Monoclinic Co2TaN3 from first principles

Co2TaN3 was derived from Mg2TaN3 (C2/m; itself a constructed crystal) by replacing Mg by Co.

Method
We optimised the atoms and lattice with plane-wave r2SCAN in our DFT code, keeping the symmetry. For comparison we relaxed it with PBEsol (our DFT code) and the machine-learned potential SevenNet-0.

Computing times, on virtual CPUs of a shared AMD EPYC server
Method | k-points | One run
r2SCAN (our DFT code) | 8×8×7 | 87 s on 1 CPU
r2SCAN (VASP) | 8×8×7 | not given
PBEsol (our DFT code) | 8×8×7 | 54 s on 1 CPU
TASK (VASP) | 8×8×7 | not given
r2SCAN (our DFT code, second run) | 8×8×7 | 51 s on 1 CPU
HSE06 (our DFT code) | 4×4×4 | 49 s on 2 CPUs
SevenNet-0 | n/a | under 1 s on 1 CPU
One run is the wall time to compute the 12-atom cell from scratch, at fixed geometry with those k-points, plus any analysis of its bands, orbitals and charges, which differs between methods.

The properties listed below are for a state with no moment on Co. The density of states is a broadened average over interpolated bands, and can be 20% or more from the value at the Fermi level itself.

Properties
Property | r2SCAN | PBEsol | SevenNet-0
Formation energy (eV/atom) | −0.220 | −0.247 | −0.158
Volume per atom (Å³) | 8.96 | 8.73 | 8.80
Bulk modulus (GPa) | n/a | 317 | n/a
Density of states within 0.4 eV of E_F (states/eV per atom) | 0.59 | 0.61 | n/a
Shear modulus (GPa) | n/a | 97 | n/a
Debye temperature from elasticity (K) | n/a | 489 | n/a
Highest phonon at Γ (cm⁻¹) | n/a | 626 | 533

It has no band gap in r2SCAN, and the states at the Fermi level are mainly Co d.

Stability
At 0 K, PBEsol finds it unstable, with imaginary vibration at the zone centre (down to 71i cm⁻¹).

Structure
The crystal is monoclinic (C2/m). Its primitive cell in extended XYZ format, in Å:
12
Lattice="2.5806 -4.4978 0.0122 2.5806 4.4978 0.0122 -1.7146 0 4.6246" pbc="T T T"
N 0.034 0 3.483
N 3.413 0 1.166
N 0.881 1.472 1.12
N 2.566 -1.472 3.529
N 2.566 1.472 3.529
N 0.881 -1.472 1.12
Co 0 0 0
Co 1.723 0 2.325
Co 2.581 -1.492 0.012
Co 2.581 1.492 0.012
Ta 1.723 -3.01 2.325
Ta 1.723 3.01 2.325